Relaxed surfaces of YSb3Se6 (P21/m)

Miller indices refer to the conventional cell with roughly a = 11.7 Å, b = 4.0 Å, c = 11.7 Å, beta = 90.5°. A slab's termination, or an adsorbate's site, needn't be the most stable one. Unless it was free, the lattice is the bulk crystal's, which may come from another functional.

A (20-1) slab (12 Sb, 24 Se and 4 Y atoms), relaxed in r2SCAN+rVV10 with the first 16 atoms held:
40
Lattice="3.9658 0 0 0 26.1172 0 0 0 25.3792" pbc="T T F"
Sb 0.991 15.905 10.871
Se 0.991 2.603 11.047
Se 2.974 9.086 11.126
Sb 2.974 0.82 11.29
Se 0.991 24.447 11.326
Se 0.991 20.334 11.466
Y 2.974 22.431 11.691
Se 0.991 13.863 12.532
Se 2.974 17.123 12.847
Y 0.991 8.555 13.688
Se 2.974 10.652 13.913
Sb 0.991 4.05 14.09
Se 2.974 6.539 14.053
Se 2.974 2.266 14.332
Se 0.991 21.901 14.253
Sb 2.974 15.081 14.508
Se 2.974 7.162 7.595
Se 2.974 0.344 8.63
Se 2.974 22.451 8.742
Y 0.991 24.437 8.684
Se 0.991 11.563 8.891
Se 2.974 18.094 8.912
Sb 0.991 19.85 8.903
Sb 2.974 5.2 9.184
Sb 0.991 8.579 9.284
Se 2.974 14.654 9.358
Sb 2.974 12.309 10.601
Se 0.991 6.143 10.742
Se 2.974 24.844 14.638
Sb 0.991 18.678 14.778
Se 0.991 16.333 16.021
Sb 2.974 22.408 16.095
Sb 0.991 25.786 16.195
Sb 2.974 11.136 16.476
Se 0.991 12.893 16.467
Se 2.974 19.424 16.488
Se 0.991 8.535 16.637
Se 0.991 4.525 16.749
Y 2.974 6.55 16.695
Se 0.991 23.824 17.784

A (10-1) slab (12 Sb, 24 Se and 4 Y atoms), relaxed in r2SCAN+rVV10 with the first 22 atoms held:
40
Lattice="3.9658 0 0 0 16.6217 0 0 0 32.8199" pbc="T T F"
Se 2.974 15.734 11.976
Se 0.991 9.074 12.679
Se 2.974 5.592 12.986
Y 2.974 10.995 13.548
Se 0.991 13.025 13.831
Sb 2.974 3.133 13.926
Sb 2.974 15.401 14.575
Se 0.991 0.549 14.902
Sb 0.991 6.501 15.087
Se 0.991 3.891 15.703
Se 0.991 9.691 15.816
Se 2.974 6.682 17.004
Se 2.974 12.482 17.117
Sb 2.974 9.872 17.733
Se 2.974 15.823 17.918
Sb 0.991 0.972 18.245
Sb 0.991 13.239 18.894
Se 2.974 3.348 18.989
Y 0.991 5.377 19.272
Se 0.991 10.78 19.834
Se 2.974 7.299 20.141
Se 0.991 0.639 20.844
Se 2.974 3.854 8.791
Se 0.991 16.011 8.91
Se 2.974 7.589 9.601
Sb 2.974 0.954 9.973
Sb 0.991 9.278 10.078
Sb 0.991 4.68 10.419
Se 2.974 11.912 10.734
Y 0.991 13.821 11.103
Se 0.991 2.425 11.781
Se 2.974 13.948 21.039
Y 2.974 2.552 21.717
Se 0.991 4.46 22.085
Sb 2.974 11.692 22.401
Sb 2.974 7.095 22.742
Sb 0.991 15.418 22.846
Se 0.991 8.784 23.219
Se 2.974 0.362 23.91
Se 0.991 12.519 24.028

A (201) slab (12 Sb, 24 Se and 4 Y atoms), relaxed in r2SCAN+rVV10 with the first 19 atoms held:
40
Lattice="3.9658 0 0 0 25.7507 0 0 0 28.3868" pbc="T T F"
Sb 0.991 3.921 12.62
Sb 0.991 8.513 12.587
Se 2.974 1.997 12.794
Se 2.974 6.235 12.803
Se 0.991 16.794 12.921
Se 2.974 10.393 13.005
Y 2.974 23.894 13.107
Se 2.974 13.567 13.385
Sb 0.991 20.104 13.549
Sb 2.974 15.938 14.504
Se 0.991 22.475 14.667
Y 0.991 12.148 14.945
Se 0.991 25.649 15.047
Se 2.974 19.248 15.132
Se 0.991 4.057 15.249
Se 0.991 8.295 15.259
Sb 2.974 6.371 15.432
Sb 2.974 1.778 15.466
Se 0.991 14.498 16.535
Se 0.991 1.163 7.212
Se 2.974 23.582 8.001
Sb 2.974 0.365 8.738
Y 0.991 22.777 9.856
Se 2.974 21.552 11.425
Se 0.991 24.989 11.373
Se 2.974 11.177 16.711
Sb 0.991 19.556 17.892
Se 2.974 17.534 18.019
Se 2.974 21.752 18.039
Sb 0.991 24.386 17.959
Y 2.974 13.458 18.313
Se 2.974 0.392 18.355
Sb 0.991 9.708 18.784
Se 0.991 12.07 19.867
Se 2.974 8.648 20.155
Se 0.991 15.303 20.487
Se 0.991 19.64 20.509
Sb 2.974 17.135 20.572
Sb 2.974 21.895 20.606
Se 0.991 23.857 20.587
